Relaxed structures from a DFT study of these cases:
- an O vacancy with 2 N in place of 2 O beside it near the interface of amorphous Al2O3 on amorphous InGaZnO4
- an O vacancy near the interface of amorphous Al2O3 on amorphous InGaZnO4

They can include metastable forms and reference structures, such as a clean host or a free molecule. Learned potentials proposed many of the starting structures, and made any amorphous part.

A periodic cell (Al52Ga20In20N2O155Zn20, charge +2), relaxed in r2SCAN:
269
Lattice="11 0 0 0 11 0 0 0 25.6374" pbc="T T T"
O 7.578 9.497 0.227
Ga 8.284 3.748 0.301
O 0.278 9.928 0.251
In 2.574 3.961 0.499
Zn 6.9 0.258 0.633
Zn 3.538 0.544 0.668
O 5.707 7.194 0.666
Ga 5.692 5.307 1.097
O 8.972 5.316 1.092
In 3.575 7.515 1.079
O 1.388 7.726 1.138
In 9.411 9.092 1.073
O 5.849 3.231 1.179
In 10.953 6.15 1.178
O 3.838 5.394 1.323
O 3.073 2.208 1.624
O 9.082 2.686 1.62
Zn 10.99 2.889 1.647
O 3.357 9.795 1.561
O 0.41 0.971 1.758
Zn 1.48 9.64 1.852
O 0.924 4.468 2.197
O 5.826 0.272 2.319
O 8.84 10.566 2.527
Ga 5.827 2.1 2.569
O 9.649 7.526 2.55
O 6.4 5.552 2.889
Zn 8.452 5.794 2.953
Ga 10.412 0.289 3.128
O 4.315 7.696 3.101
Ga 2.859 2.009 3.419
In 4.334 9.877 3.436
Zn 8.859 2.844 3.531
O 0.434 9.708 3.526
O 1.063 6.716 3.729
O 7.18 2.033 3.825
O 4.61 2.66 3.883
Zn 5.003 4.668 3.997
Ga 1.356 4.867 3.972
Ga 10.736 7.972 3.993
O 2.937 0.326 4.086
In 7.428 10.879 4.162
O 9.321 4.531 4.263
Zn 2.875 7.137 4.27
In 6.037 7.303 4.332
O 1.68 2.991 4.392
O 10.124 1.439 4.537
O 6.052 9.368 4.469
O 3.224 5.204 4.565
Zn 1.672 10.194 5.028
O 7.932 6.898 5.056
O 3.019 8.831 5.167
Ga 5.7 2.356 5.5
O 6.178 4.158 5.54
O 8.767 10.03 5.59
Zn 0.104 2.934 5.672
O 10.66 8.091 5.804
O 6.558 0.819 5.928
O 0.833 4.861 5.877
In 8.212 4.964 5.952
O 5.166 6.822 6.24
In 2.782 3.975 6.321
In 9.832 0.499 6.57
O 4.117 2.247 6.583
Zn 0.28 6.48 6.708
In 8.682 8.197 6.679
O 0.904 10.705 6.739
In 3.908 8.272 6.958
O 9.705 2.594 7.065
Zn 2.723 0.901 7.213
O 1.473 2.494 7.21
O 9.402 6.214 7.385
O 4.178 10.36 7.467
Zn 5.619 5.41 7.551
O 1.79 7.589 7.593
In 6.349 10.751 7.66
O 7.383 4.4 7.819
Ga 0.88 9.218 7.872
O 3.951 4.492 7.951
O 7.074 8.768 7.998
O 8.399 0.345 8.167
In 8.05 2.482 8.502
Ga 4.423 2.742 8.502
O 6.049 1.776 8.573
O 10.187 8.923 8.573
In 0.222 2.978 8.839
Zn 8.531 5.418 9.013
O 4.173 8.202 9.087
O 3.357 1.231 9.262
O 1.96 9.748 9.331
O 10.866 0.981 9.39
Ga 3.835 10.12 9.357
O 6.042 6.003 9.548
Zn 2.385 7.317 9.496
O 9.376 3.676 9.71
In 6.253 8.059 9.793
Zn 1.555 0.499 10.05
In 9.278 10.867 10.028
Ga 10.195 7.796 10.072
O 5.584 10.294 10.095
O 1.675 3.565 10.193
O 4.718 3.425 10.294
O 8.69 6.771 10.336
O 0.693 6.796 10.375
Zn 6.021 1.277 10.495
O 7.956 1.416 10.623
Ga 4.938 5.178 10.763
O 3.317 6.227 10.849
Ga 3.281 2.548 11.234
O 9.628 9.228 11.222
In 1.413 5.092 11.59
O 2.106 1.185 11.711
In 8.979 2.817 11.793
O 3.378 9.329 11.788
O 4.858 1.452 11.997
Zn 8.844 5.757 12.013
O 5.824 8.199 11.954
Ga 4.021 7.466 12.073
Zn 5.118 10.191 12.233
O 10.348 4.387 12.332
O 7.595 4.341 12.428
O 3.05 3.913 12.455
O 10.077 1.14 12.622
O 5.247 5.825 12.584
Ga 0.886 1.269 13.02
Ga 9.645 8.729 12.992
O 8.381 7.302 13.226
O 0.478 8.287 13.177
Ga 2.2 9.275 13.229
Ga 6.495 7.078 13.431
O 2.905 7.414 13.519
Ga 5.848 1.676 13.576
O 1.109 5.44 13.715
O 7.789 2.154 13.771
Zn 4.236 4.475 13.78
N 5.937 10.823 13.862
O 1.332 10.762 13.96
Al 10.895 4.214 14.102
O 0.783 2.672 14.158
Al 7.412 3.938 14.171
Al 0.898 7.027 14.357
O 9.387 9.825 14.438
N 5.548 3.199 14.637
In 9.299 0.947 14.672
O 9.212 4.278 14.851
O 7.103 5.627 14.973
O 5.537 7.614 14.988
O 3.127 9.35 15.005
O 10.293 7.11 15.22
Al 3.583 7.599 15.266
O 3.991 5.718 15.364
Al 6.405 10.514 15.523
Al 8.749 6.256 15.637
Al 1.92 10.444 15.67
O 2.885 3.503 15.762
O 1.894 6.94 15.792
Al 9.927 8.801 15.807
Al 1.244 2.595 15.959
O 0.475 4.33 16.039
Al 2.252 5.169 16.014
Al 5.62 6.015 16.078
O 7.823 0.269 16.172
O 2.09 1.073 16.205
O 10.355 1.982 16.229
Al 4.545 3.161 16.316
O 8.347 8.08 16.255
O 0.414 9.627 16.342
Al 9.683 3.649 16.655
O 5.695 9.597 16.802
O 5.583 4.429 17.04
O 8.784 5.233 17.139
O 7.919 2.863 17.17
O 3.909 7.681 17.22
Al 6.916 8.337 17.196
O 6.538 6.649 17.523
O 2.741 10.212 17.549
O 4.347 1.985 17.647
Al 7.879 1.185 17.709
Al 7.216 4.405 17.678
O 2.436 5.255 17.792
Al 4.204 9.312 17.771
Al 2.624 1.134 17.993
O 1.442 2.632 17.991
Al 0.914 9.614 18.078
Al 2.702 6.911 18.29
O 10.205 3.529 18.465
O 6.48 0.566 18.59
Al 1.129 4.348 18.627
O 1.368 7.999 18.572
O 9.317 0.846 18.692
Al 10.867 1.842 18.72
O 10.19 9.131 18.663
O 0.884 0.257 18.797
O 0.081 5.771 18.873
O 7.082 8.674 18.89
Al 5.132 1.604 19.317
Al 9.44 5.075 19.278
Al 7.252 6.851 19.279
Al 10.696 7.477 19.308
O 7.476 4.825 19.37
O 8.976 6.849 19.462
O 4.604 9.376 19.55
O 3.4 0.975 19.684
Al 9.425 10.353 19.683
O 3.465 6.773 19.894
Al 6.407 10.082 19.852
O 1.871 4.275 20.315
O 5.98 2.866 20.372
O 5.952 6.473 20.412
O 0.445 1.956 20.454
O 7.977 10.44 20.626
Al 0.958 0.22 20.71
Al 4.826 7.837 20.738
O 5.525 0.449 20.823
Al 6.125 4.676 20.802
O 2.124 9.842 20.817
Al 3.788 10.615 20.855
O 9.81 4.685 20.975
Al 2.955 5.516 21.02
O 0.157 7.49 21.024
O 10.449 10.383 21.079
O 6.19 8.894 21.447
Al 1.309 3.042 21.482
O 4.369 4.61 21.611
Al 6.574 1.713 21.779
Al 1.701 8.232 21.786
Al 0.078 5.788 21.865
O 3.607 8.241 22.01
O 1.848 6.305 22.148
O 8.246 2.371 22.231
Al 7.583 9.697 22.181
O 7.181 4.889 22.3
Al 8.849 4.206 22.401
O 0.993 0.509 22.518
O 2.712 2.467 22.456
O 0.499 4.024 22.668
O 3.869 10.97 22.708
Al 4.133 3.415 22.908
Al 10.605 10.275 22.876
O 6.949 0.163 23.033
O 9.054 9.106 22.99
O 5.613 2.47 23.096
O 9.777 5.972 23.092
Al 2.469 0.874 23.292
O 0.78 8.901 23.272
O 5.017 6.44 23.614
Al 4.138 7.908 23.642
Al 6.576 5.777 23.724
Al 5.317 10.842 23.734
Al 8.678 1.726 23.85
Al 9.266 7.49 23.772
O 9.986 0.547 24.177
O 9.312 3.553 24.186
O 7.571 7.188 24.2
Al 0.097 3.94 24.349
O 5.349 9.137 24.251
O 4.044 3.5 24.675
O 2.817 8.046 24.763
O 2.142 0.543 24.949
Al 5.702 2.679 25.008
Al 1.042 8.414 25.018
O 6.688 4.616 25.1
O 5.173 0.844 25.204
O 7.496 1.976 25.177
O 0.987 5.157 25.233
O 10.264 7.684 25.232
Al 6.552 8.241 25.215
O 0.571 2.579 25.356
Al 0.44 0.751 25.51

A periodic cell (Al52Ga20In20N2O155Zn20, charge +3, net moment 1 μB), relaxed in r2SCAN:
269
Lattice="11 0 0 0 11 0 0 0 25.6374" pbc="T T T"
Ga 8.35 3.728 0.072
O 7.636 9.412 0.187
O 0.312 9.869 0.245
In 2.658 3.945 0.541
Zn 3.58 0.496 0.726
O 5.792 7.152 0.673
Zn 6.702 10.893 0.861
Ga 5.747 5.263 1.128
In 3.657 7.509 1.092
O 1.454 7.684 1.127
In 9.465 9.031 1.074
O 5.822 3.183 1.176
O 9.061 5.18 1.172
In 0.068 6.102 1.219
O 3.897 5.388 1.337
Zn 0.105 2.841 1.601
O 9.157 2.984 1.611
O 3.36 9.738 1.6
O 0.27 0.932 1.711
O 3.019 2.153 1.652
Zn 1.491 9.579 1.861
O 1.003 4.409 2.176
O 5.567 0.255 2.321
O 9.672 7.444 2.52
O 8.793 10.482 2.523
Ga 5.827 2.062 2.571
O 6.445 5.499 2.899
Ga 10.366 0.226 3.144
Zn 8.471 5.772 3.067
O 4.366 7.655 3.113
Ga 2.876 1.965 3.466
O 0.396 9.647 3.487
In 4.278 9.824 3.537
Zn 8.881 2.811 3.579
O 1.065 6.633 3.643
O 7.276 1.866 3.659
O 4.638 2.61 3.902
Zn 5.034 4.645 4.032
Ga 1.357 4.797 3.983
Ga 10.751 7.884 3.984
O 2.883 0.29 4.173
Zn 2.899 7.036 4.218
O 9.374 4.476 4.303
In 6.086 7.289 4.345
In 7.496 10.842 4.286
O 1.64 2.932 4.375
O 10.09 1.389 4.536
O 6.083 9.36 4.453
O 3.222 5.117 4.562
O 7.979 6.823 5.034
Zn 1.583 10.091 5.036
O 2.942 8.735 5.112
O 6.236 4.091 5.514
Ga 5.646 2.341 5.569
Zn 0.084 2.865 5.642
O 8.819 10.04 5.694
O 10.684 8.023 5.778
O 0.824 4.834 5.875
O 6.618 0.877 5.978
In 8.281 4.891 6.023
O 5.08 6.725 6.138
In 2.743 3.982 6.378
O 4.058 2.243 6.566
In 8.725 8.155 6.703
O 0.862 10.656 6.746
In 9.821 0.5 6.762
Zn 0.278 6.429 6.773
In 3.839 8.164 6.924
Zn 2.696 0.827 7.023
O 9.624 2.644 7.042
O 1.427 2.475 7.194
O 4.147 10.284 7.248
O 9.407 6.17 7.438
Zn 5.614 5.358 7.455
O 1.745 7.538 7.633
In 6.378 10.711 7.668
O 7.343 4.412 7.85
O 7.005 8.681 7.808
Ga 0.794 9.142 7.861
O 3.96 4.433 8.007
O 8.38 0.364 8.329
In 7.957 2.514 8.547
Ga 4.34 2.64 8.528
O 10.099 8.847 8.539
O 5.974 1.793 8.626
In 0.116 3.102 8.733
O 4.133 8.201 9.033
O 3.289 1.073 9.054
Zn 8.427 5.507 9.084
Ga 3.833 10.1 9.124
O 10.832 1.074 9.271
O 1.914 9.704 9.296
O 5.896 6.028 9.405
Zn 2.229 7.54 9.635
O 9.341 3.797 9.696
In 6.24 8.093 9.682
Zn 1.538 0.544 9.798
O 5.636 10.272 9.757
O 1.497 3.937 10.043
Ga 9.918 7.884 10.148
In 9.319 0.126 10.318
O 8.268 7.008 10.331
O 4.401 3.352 10.366
Ga 4.659 5.188 10.427
Zn 5.98 1.085 10.523
O 0.454 6.962 10.509
O 7.853 1.618 10.634
O 3.143 6.292 10.822
Ga 2.736 3.061 11.115
O 9.608 9.334 11.312
O 2.126 1.354 11.524
In 9.018 2.978 11.71
In 1.093 5.333 11.692
O 3.189 9.25 11.767
O 5.833 8.136 11.963
Zn 3.586 0.041 12.142
Zn 7.381 6.298 12.101
Ga 4.163 7.28 12.086
O 5.016 1.223 12.173
O 5.254 5.604 12.227
O 10.066 0.948 12.294
O 10.895 3.562 12.355
O 2.661 4.071 12.648
O 7.878 4.502 12.565
Ga 0.777 1.329 12.79
Ga 9.63 9.033 13.137
Ga 2.113 8.975 13.243
Zn 4.413 4.231 13.444
O 8.155 7.87 13.376
O 3.055 7.309 13.511
O 0.354 8.344 13.522
Ga 6.07 1.448 13.649
O 7.859 2.029 13.574
Ga 6.492 8.642 13.643
O 1.636 10.84 13.636
O 0.196 5.667 13.677
Al 10.902 3.975 14.118
Al 7.529 3.816 14.174
N 6.36 10.523 14.177
O 0.541 2.225 14.397
N 5.652 3.098 14.569
O 9.46 10.145 14.605
In 9.479 1.257 14.746
Al 0.371 7.034 14.717
O 9.279 3.627 14.94
O 7.314 5.466 15.021
O 3.002 9.262 15.05
O 5.662 7.711 15.212
Al 3.483 7.545 15.288
O 4.018 5.77 15.402
Al 1.887 10.559 15.4
O 1.789 6.823 15.713
O 9.918 7.44 15.721
O 2.969 3.478 15.797
Al 5.729 5.882 15.788
O 0.588 4.257 15.911
Al 6.935 10.462 15.938
Al 2.328 5.119 16.027
Al 8.484 6.436 15.996
Al 1.354 2.527 16.075
O 2.32 1.049 16.157
Al 4.681 3.157 16.207
Al 9.731 9.217 16.211
O 8.067 0.681 16.296
O 7.894 8.976 16.31
O 0.464 9.851 16.255
O 10.588 1.952 16.717
Al 9.819 3.637 16.748
O 5.517 9.876 16.832
O 5.658 4.473 16.972
Al 6.388 8.283 16.982
O 9.025 5.237 17.17
O 6.963 6.591 17.213
O 3.929 7.786 17.276
O 8.069 3.015 17.396
O 4.546 2.031 17.599
Al 7.292 4.538 17.63
O 2.306 5.319 17.819
O 2.71 10.341 17.79
Al 2.908 1.226 17.919
Al 7.976 1.371 17.895
Al 4.156 9.45 17.857
Al 1.002 9.695 17.943
O 1.655 2.582 18.054
Al 2.702 6.96 18.291
O 10.039 9.166 18.277
O 1.281 7.995 18.37
O 10.492 3.719 18.532
O 6.581 0.579 18.617
Al 10.957 1.845 18.632
O 6.709 8.517 18.744
Al 1.241 4.302 18.808
O 0.578 0.086 18.936
O 9.312 1.072 18.952
Al 7.291 6.893 19.231
Al 10.694 7.585 19.212
Al 5.26 1.659 19.28
O 7.505 4.95 19.334
Al 9.473 5.077 19.383
O 9.036 6.903 19.377
O 0.218 5.836 19.616
O 4.597 9.482 19.63
Al 9.628 10.438 19.563
O 3.565 1.077 19.662
O 3.514 6.817 19.846
Al 6.46 10.042 19.787
O 6.038 2.946 20.342
O 0.6 1.959 20.42
O 2.094 4.197 20.374
O 5.982 6.501 20.387
O 8.115 10.148 20.432
Al 4.868 7.89 20.707
Al 0.981 0.23 20.752
Al 6.13 4.745 20.805
O 0.22 8.185 20.826
O 5.681 0.487 20.853
O 2.254 9.981 20.892
Al 3.896 10.741 20.866
O 9.68 4.418 21.006
Al 2.998 5.599 21.025
O 10.492 10.32 21.11
O 6.228 8.904 21.439
Al 1.472 2.967 21.508
Al 0.093 5.56 21.634
Al 6.562 1.817 21.717
O 4.393 4.663 21.671
O 1.684 6.473 21.848
Al 1.794 8.367 21.799
O 3.65 8.161 22.021
Al 7.704 9.603 22.073
O 8.241 2.206 22.284
O 7.176 4.801 22.297
Al 8.761 3.961 22.403
O 2.824 2.387 22.492
O 0.992 0.538 22.567
O 0.654 4.042 22.608
O 9.962 6.234 22.741
O 3.966 10.953 22.73
Al 4.187 3.412 22.942
Al 10.651 10.229 22.923
O 9.122 9.088 22.98
O 7.118 0.03 23.104
O 5.649 2.423 23.101
Al 2.518 0.806 23.332
O 0.875 8.928 23.304
O 5.109 6.426 23.639
Al 6.649 5.729 23.726
Al 9.38 7.476 23.715
Al 4.203 7.87 23.654
Al 5.413 10.776 23.744
Al 8.404 1.201 23.794
O 9.377 3.895 24.108
O 9.944 0.412 24.184
O 7.688 7.108 24.172
Al 0.166 3.94 24.29
O 5.418 9.082 24.253
O 4.103 3.457 24.699
O 2.878 7.993 24.76
O 2.173 0.506 24.989
Al 5.749 2.609 25.049
Al 1.102 8.358 25.028
O 7.571 2.023 25.117
O 6.729 4.606 25.119
O 5.267 0.765 25.22
O 1.079 5.098 25.232
O 10.326 7.602 25.224
Al 6.628 8.137 25.167
O 0.485 2.512 25.266
Al 0.427 0.7 25.489

A periodic cell (Al52Ga20In20N2O155Zn20, charge +3, net moment 1 μB), relaxed in r2SCAN:
269
Lattice="11 0 0 0 11 0 0 0 25.6374" pbc="T T T"
Ga 8.249 3.708 0.066
O 7.55 9.457 0.18
O 0.263 9.89 0.178
In 2.578 3.972 0.465
O 5.71 7.178 0.645
Zn 6.799 0.148 0.667
Zn 3.484 0.555 0.654
In 3.591 7.528 1.032
In 9.394 9.078 1.014
O 5.773 3.197 1.129
O 8.979 5.191 1.137
Ga 5.678 5.292 1.064
O 1.402 7.713 1.102
In 10.996 6.133 1.192
O 3.829 5.399 1.296
O 0.253 0.96 1.645
O 2.994 2.206 1.625
Zn 0.075 2.876 1.558
O 9.111 2.992 1.589
O 3.333 9.814 1.56
Zn 1.454 9.636 1.774
O 0.933 4.457 2.191
O 5.774 0.258 2.347
O 8.774 10.561 2.447
Ga 5.827 2.103 2.538
O 9.646 7.496 2.498
O 6.403 5.539 2.839
Zn 8.434 5.822 3.01
Ga 10.352 0.262 3.068
O 4.31 7.707 3.062
Ga 2.874 2.028 3.434
O 0.409 9.716 3.455
In 4.265 9.881 3.456
Zn 8.891 2.879 3.55
O 7.234 2.016 3.715
O 1.051 6.699 3.674
O 4.639 2.657 3.874
Ga 10.738 7.97 3.934
Zn 5.03 4.668 3.97
Ga 1.373 4.864 3.973
O 2.908 0.359 4.145
In 7.363 10.875 4.102
Zn 2.863 7.13 4.205
O 9.387 4.551 4.27
In 6.007 7.308 4.292
O 10.136 1.461 4.45
O 1.686 3.015 4.386
O 5.987 9.38 4.512
O 3.256 5.212 4.551
O 7.928 6.88 4.935
Zn 1.597 10.194 5.013
O 2.953 8.828 5.102
Ga 5.746 2.404 5.503
O 6.249 4.187 5.485
O 8.755 10.035 5.458
Zn 0.175 2.963 5.664
O 10.665 8.135 5.735
O 6.677 0.907 5.93
O 0.91 4.916 5.909
In 8.256 4.98 5.947
O 5.166 6.831 6.217
In 9.779 0.53 6.424
In 2.866 4.069 6.369
In 8.663 8.2 6.525
O 4.202 2.341 6.59
Zn 0.323 6.559 6.684
O 0.839 10.764 6.714
In 3.921 8.331 6.87
O 9.783 2.61 7.03
Zn 2.817 0.96 7.083
O 1.566 2.522 7.169
O 9.422 6.298 7.317
O 4.204 10.436 7.29
Zn 5.687 5.454 7.547
O 1.78 7.703 7.598
In 6.442 10.789 7.64
O 7.442 4.451 7.823
O 7.147 8.771 7.882
Ga 0.908 9.335 7.901
O 4.048 4.517 8.028
O 8.506 0.403 8.123
In 8.129 2.545 8.493
O 6.134 1.862 8.639
Ga 4.502 2.76 8.563
O 10.264 9.123 8.739
In 0.315 3.009 8.752
Zn 8.604 5.545 8.974
O 4.23 8.325 8.985
O 3.393 1.256 9.167
Ga 3.938 10.279 9.183
O 2.058 9.858 9.315
O 6.139 6.08 9.548
Zn 2.471 7.566 9.501
O 9.526 3.803 9.62
In 6.264 8.158 9.705
O 10.96 1.222 9.799
O 5.753 10.336 9.774
In 9.407 10.882 9.97
O 1.666 3.852 10.096
Zn 1.696 0.535 10.164
Ga 10.257 7.972 10.214
O 4.66 3.449 10.447
O 8.83 6.843 10.354
Zn 6.196 1.219 10.531
O 0.845 7.148 10.538
O 8.142 1.485 10.571
Ga 5.022 5.243 10.736
O 3.443 6.343 10.778
Ga 2.982 2.96 11.138
O 9.74 9.359 11.407
In 1.488 5.442 11.545
In 9.373 2.881 11.556
O 2.23 1.414 11.765
O 3.353 9.356 11.89
Zn 8.974 5.859 12.015
O 5.847 8.248 11.954
O 5.267 1.079 12.124
Ga 4.066 7.548 12.052
O 10.643 4.628 12.324
O 7.97 4.249 12.379
O 2.811 4.168 12.524
Zn 5.064 10.156 12.516
O 5.38 5.754 12.581
O 10.161 1.367 12.794
Ga 1.016 1.35 13.109
O 8.405 7.336 13.244
Ga 9.634 8.801 13.181
Ga 2.126 9.109 13.31
Ga 6.544 7.071 13.38
O 2.996 7.332 13.498
O 0.378 8.192 13.588
Zn 4.215 4.426 13.737
Ga 5.956 1.461 13.789
O 1.335 10.743 13.899
Al 0.047 4.221 14.031
Al 7.9 3.964 14.103
N 6.159 10.576 14.148
O 7.647 2.197 14.167
O 0.927 2.734 14.285
O 1.04 5.571 14.443
N 5.009 2.837 14.632
O 9.152 9.906 14.557
In 9.371 1.069 14.782
O 9.494 3.995 14.845
O 7.206 5.469 14.898
Al 0.547 7.159 15.045
O 5.588 7.486 15.05
O 3.097 9.316 15.001
Al 3.606 7.572 15.237
O 3.942 5.698 15.344
Al 7.086 10.004 15.616
Al 1.908 10.474 15.628
O 2.807 3.524 15.889
Al 5.636 5.709 15.881
O 9.987 7.367 15.885
Al 2.184 5.198 15.993
Al 1.255 2.576 16.117
Al 8.383 6.539 16.135
O 1.985 7.124 16.09
O 2.16 1.071 16.221
O 7.814 8.395 16.193
Al 9.613 9.201 16.343
O 0.373 9.75 16.301
O 10.459 1.915 16.351
Al 4.377 2.993 16.403
O 0.515 4.267 16.544
O 8.3 10.944 16.518
Al 9.773 3.595 16.715
O 5.624 9.788 16.678
O 5.615 4.201 16.878
Al 6.159 8.108 17.026
O 8.75 5.075 17.115
O 7.926 2.684 17.16
O 6.69 6.414 17.258
O 4.177 7.787 17.266
O 2.671 10.195 17.561
Al 7.207 4.196 17.65
Al 7.907 1.079 17.837
O 4.27 1.9 17.765
O 2.518 5.299 17.786
Al 4.229 9.523 17.75
Al 0.921 9.634 18.011
Al 2.57 1.088 18.087
O 1.439 2.536 18.114
Al 2.697 6.998 18.143
Al 1.115 4.362 18.447
O 10.017 9.13 18.356
O 1.296 8.025 18.539
O 6.442 0.493 18.623
O 10.108 3.448 18.553
O 6.659 8.454 18.728
Al 10.837 1.831 18.832
O 0.026 5.732 18.815
O 0.809 0.191 18.851
O 9.291 0.868 18.892
Al 9.402 5.021 19.239
Al 7.172 6.769 19.166
Al 10.654 7.42 19.197
O 7.399 4.767 19.311
O 8.9 6.835 19.259
Al 5.081 1.518 19.367
O 4.516 9.442 19.556
Al 9.443 10.283 19.638
O 3.354 0.908 19.78
O 3.417 6.817 19.801
Al 6.342 9.964 19.794
O 1.831 4.261 20.217
O 5.915 2.844 20.336
O 5.89 6.408 20.335
O 0.423 1.887 20.544
O 7.963 10.125 20.491
Al 4.77 7.797 20.648
Al 0.925 0.162 20.754
Al 6.062 4.652 20.761
O 2.069 9.782 20.827
O 5.561 0.402 20.874
Al 2.903 5.513 20.893
O 0.063 7.488 20.916
Al 3.735 10.521 20.906
O 9.712 4.697 20.952
O 10.424 10.277 21.051
Al 1.308 3.07 21.421
O 6.118 8.822 21.424
O 4.305 4.588 21.56
Al 6.505 1.756 21.702
Al 1.636 8.159 21.703
Al 0.031 5.796 21.777
O 1.812 6.298 22.039
O 3.583 8.226 21.951
Al 7.556 9.564 22.113
O 8.178 2.29 22.211
O 7.126 4.825 22.258
O 2.661 2.427 22.432
Al 8.802 4.127 22.369
O 0.95 0.375 22.569
O 0.485 4.042 22.598
O 3.84 10.939 22.724
Al 4.077 3.391 22.863
Al 10.568 10.153 22.852
O 9.013 9.034 22.964
O 7.042 0.084 23.068
O 5.555 2.403 23.071
O 9.816 5.99 23.056
O 0.714 8.767 23.237
Al 2.425 0.847 23.283
O 4.996 6.422 23.598
Al 4.117 7.891 23.574
Al 8.4 1.322 23.719
Al 6.548 5.745 23.668
Al 5.314 10.814 23.703
Al 9.27 7.446 23.759
O 9.881 0.419 24.127
O 9.269 3.682 24.119
O 7.566 7.126 24.175
O 5.35 9.107 24.194
Al 0.052 3.962 24.27
O 4.011 3.468 24.635
O 2.82 8.048 24.727
O 2.102 0.561 24.949
Al 5.645 2.631 24.985
Al 1.034 8.357 24.975
O 7.478 1.937 25.143
O 6.649 4.598 25.063
O 5.159 0.795 25.194
O 0.46 2.55 25.25
O 0.974 5.123 25.223
Al 6.536 8.194 25.155
O 10.23 7.622 25.256
Al 0.356 0.727 25.404
